Relaxed structures from a DFT study of BF3 adsorbed on bare α-quartz SiO2(0001), closed by siloxane bridges

They can include metastable forms and reference structures, such as a clean host or a free molecule. Learned potentials proposed many of the starting structures, and made any amorphous part.

A slab (BF3H14O77Si35), relaxed in r2SCAN+rVV10 with the first 56 atoms held:
130
Lattice="12.8783 0 0 -6.4392 11.153 0 0 0 25" pbc="T T F"
O 4.898 0.035 5
H 0.004 0.703 5.009
O 0.299 1.628 5
H 8.283 2.296 5.009
O 8.578 3.221 5
H 3.683 3.89 5.009
O 3.978 4.815 5
H -0.916 5.483 5.009
O -0.621 6.408 5
H 7.363 7.076 5.009
O 7.658 8.001 5
H 2.764 8.669 5.009
O 3.058 9.595 5
H -1.836 10.263 5.009
H 6.634 0.006 5.192
H 2.035 1.599 5.192
H 10.314 3.192 5.192
H 5.714 4.786 5.192
H 1.115 6.379 5.192
H -3.485 7.972 5.192
H 4.794 9.565 5.192
O 7.541 0.274 5.441
O 2.942 1.867 5.441
O -1.658 3.46 5.441
O 6.621 5.053 5.441
O 2.022 6.647 5.441
O -2.578 8.24 5.441
O 5.701 9.833 5.441
Si 4.106 0.968 6.098
Si -0.493 2.562 6.098
Si 7.786 4.155 6.098
Si 3.187 5.748 6.098
Si -1.413 7.341 6.098
Si 6.866 8.935 6.098
Si 2.267 10.528 6.098
O 9.677 0.513 6.697
O 5.077 2.107 6.697
O 0.478 3.7 6.697
O 8.757 5.293 6.697
O 4.157 6.887 6.697
O -0.442 8.48 6.697
O -5.042 10.073 6.697
O -0.869 1.538 7.291
O 7.41 3.131 7.291
O 2.81 4.724 7.291
O -1.789 6.317 7.291
O 6.49 7.911 7.291
O 1.891 9.504 7.291
O -2.709 11.097 7.291
Si 10.744 0.739 7.89
Si 6.144 2.333 7.89
Si 1.545 3.926 7.89
Si -3.054 5.519 7.89
Si 5.224 7.113 7.89
Si 0.625 8.706 7.89
Si -3.974 10.299 7.89
O 6.545 0.882 8.459
O 1.943 2.473 8.456
O 10.225 4.067 8.456
O 5.63 5.662 8.456
O 1.025 7.254 8.458
O -3.572 8.847 8.457
O 4.705 10.441 8.459
O 10.153 1.575 9.133
O 5.55 3.168 9.132
O 0.955 4.761 9.134
O -3.643 6.355 9.134
O 4.634 7.947 9.134
O 0.031 9.541 9.132
O -4.57 11.132 9.131
Si 1.858 1.479 9.717
Si 10.142 3.075 9.718
Si 5.542 4.668 9.716
Si 0.943 6.262 9.719
Si -3.653 7.855 9.719
Si 4.623 9.447 9.72
Si 0.022 11.04 9.718
O 7.707 0.235 10.686
O 0.547 1.586 10.667
O 3.104 1.827 10.685
O 8.827 3.187 10.666
O -1.495 3.429 10.691
O 4.231 4.786 10.664
O 6.789 5.012 10.688
O -0.369 6.366 10.669
O 2.186 6.617 10.69
O 7.913 7.96 10.668
O -2.41 8.212 10.689
O 3.312 9.552 10.671
O 5.868 9.8 10.689
O -1.288 11.149 10.671
Si 7.837 0.313 12.301
Si 0.509 1.433 12.293
Si 3.233 1.909 12.3
Si 8.795 3.021 12.289
Si -1.365 3.505 12.307
Si 4.188 4.62 12.288
Si 6.914 5.102 12.3
Si -0.411 6.214 12.294
Si 2.314 6.691 12.305
Si 7.872 7.807 12.293
Si -2.283 8.288 12.305
Si 3.271 9.397 12.296
Si 5.995 9.876 12.305
Si -1.327 10.997 12.296
O 8.873 1.47 12.691
O 4.268 3.067 12.685
O -0.335 4.663 12.709
O 7.95 6.252 12.7
O 3.348 7.845 12.708
O -1.251 9.444 12.708
O -5.853 11.035 12.706
O 3.764 0.497 12.857
O 6.385 0.603 12.933
O -0.837 2.089 12.856
O 1.78 2.193 12.93
O 7.441 3.678 12.86
O 10.057 3.786 12.935
O 2.842 5.274 12.853
O 5.462 5.371 12.934
O -1.757 6.871 12.855
O 0.861 6.971 12.935
O 6.524 8.46 12.854
O -3.737 8.566 12.934
O 1.923 10.052 12.856
O 4.542 10.155 12.936
F 5.754 2.898 15.239
F 7.986 2.491 15.414
B 6.982 3.34 15.364
F 7.203 4.625 15.537
